Relaxed crystal structures

CaAl2S4 (Fddd), relaxed in HSE06:
{"group": "Fddd", "origin": 2, "cell": {"a": 12.078, "b": 20.045, "c": 20.282}, "sites": [["Ca", "8a", 0.125, 0.125, 0.125], ["Ca", "8b", 0.125, 0.125, 0.625], ["Ca", "16g", 0.125, 0.125, 0.3731], ["Al", "32h", 0.0845, 0.3036, 0.2499], ["Al", "32h", 0.1226, 0.2618, 0.7506], ["S", "32h", 0.0011, 0.0002, 0.9158], ["S", "32h", 0.0012, 0.2503, 0.6663], ["S", "32h", 0.0038, 0.3447, 0.4989], ["S", "32h", 0.0149, 0.0789, 0.7509]]}

CaAl2Se2S2 (Cccm), relaxed in HSE06:
{"group": "Cccm", "cell": {"a": 6.096, "b": 10.348, "c": 10.521}, "sites": [["Ca", "4a", 0, 0, 0.25], ["Al", "8l", 0.0076, 0.2642, 0], ["Se", "8k", 0.25, 0.25, 0.3283], ["S", "8l", 0.2261, 0.0854, 0]]}

CaAl2Se2S2 (Fddd), relaxed in HSE06:
{"group": "Fddd", "origin": 2, "cell": {"a": 12.326, "b": 20.409, "c": 20.962}, "sites": [["Ca", "8a", 0.125, 0.125, 0.125], ["Ca", "8b", 0.125, 0.125, 0.625], ["Ca", "16g", 0.125, 0.125, 0.3732], ["Al", "32h", 0.0875, 0.3062, 0.2498], ["Al", "32h", 0.1285, 0.2619, 0.7506], ["Se", "32h", 0.0012, -0.0001, 0.9135], ["Se", "32h", 0.0013, 0.2504, 0.6644], ["S", "32h", 0.0036, 0.3452, 0.499], ["S", "32h", 0.0153, 0.079, 0.7511]]}

CaAl2Se4 (Cccm), relaxed in HSE06:
{"group": "Cccm", "cell": {"a": 6.223, "b": 10.683, "c": 10.685}, "sites": [["Ca", "4a", 0, 0, 0.25], ["Al", "8l", 0.0014, 0.2617, 0], ["Se", "8k", 0.25, 0.25, 0.171], ["Se", "8l", 0.231, 0.9199, 0]]}

Ca2AlO3Br (P4/nmm), relaxed in HSE06:
{"group": "P4/nmm", "origin": 2, "cell": {"a": 3.689, "c": 15.957}, "sites": [["Ca", "2c", 0.25, 0.25, 0.0783], ["Ca", "2c", 0.25, 0.25, 0.2898], ["Al", "2c", 0.25, 0.25, 0.8245], ["O", "2c", 0.25, 0.25, 0.9367], ["O", "4f", 0.75, 0.25, 0.1962], ["Br", "2c", 0.25, 0.25, 0.6186]]}

CaAlO(BO3) (Ccc2), relaxed in HSE06:
{"group": "Ccc2", "cell": {"a": 8.299, "b": 15.217, "c": 5.756}, "sites": [["Ca", "8d", 0.1421, 0.0936, 0], ["Al", "8d", 0.0129, 0.2957, 0.2718], ["B", "8d", 0.2363, 0.3909, 0.534], ["O", "8d", 0.0323, 0.235, 0.0186], ["O", "8d", 0.131, 0.058, 0.5627], ["O", "8d", 0.1516, 0.3683, 0.7311], ["O", "8d", 0.1867, 0.3629, 0.3174]]}

Ca2AlO3Cl (P4/nmm), relaxed in HSE06:
{"group": "P4/nmm", "origin": 2, "cell": {"a": 3.668, "c": 14.866}, "sites": [["Ca", "2c", 0.25, 0.25, 0.0841], ["Ca", "2c", 0.25, 0.25, 0.3121], ["Al", "2c", 0.25, 0.25, 0.8111], ["O", "2c", 0.25, 0.25, 0.9318], ["O", "4f", 0.75, 0.25, 0.2112], ["Cl", "2c", 0.25, 0.25, 0.6044]]}

CaAl2Se4 (Fddd), relaxed in HSE06:
{"group": "Fddd", "origin": 2, "cell": {"a": 12.691, "b": 21.043, "c": 21.268}, "sites": [["Ca", "8a", 0.125, 0.125, 0.125], ["Ca", "8b", 0.125, 0.125, 0.625], ["Ca", "16g", 0.125, 0.125, 0.3732], ["Al", "32h", 0.0833, 0.3036, 0.2498], ["Al", "32h", 0.1221, 0.2612, 0.7506], ["Se", "32h", 0.0013, 0.0002, 0.9138], ["Se", "32h", 0.0014, 0.2502, 0.6644], ["Se", "32h", 0.0006, 0.3438, 0.4988], ["Se", "32h", 0.0151, 0.081, 0.7511]]}
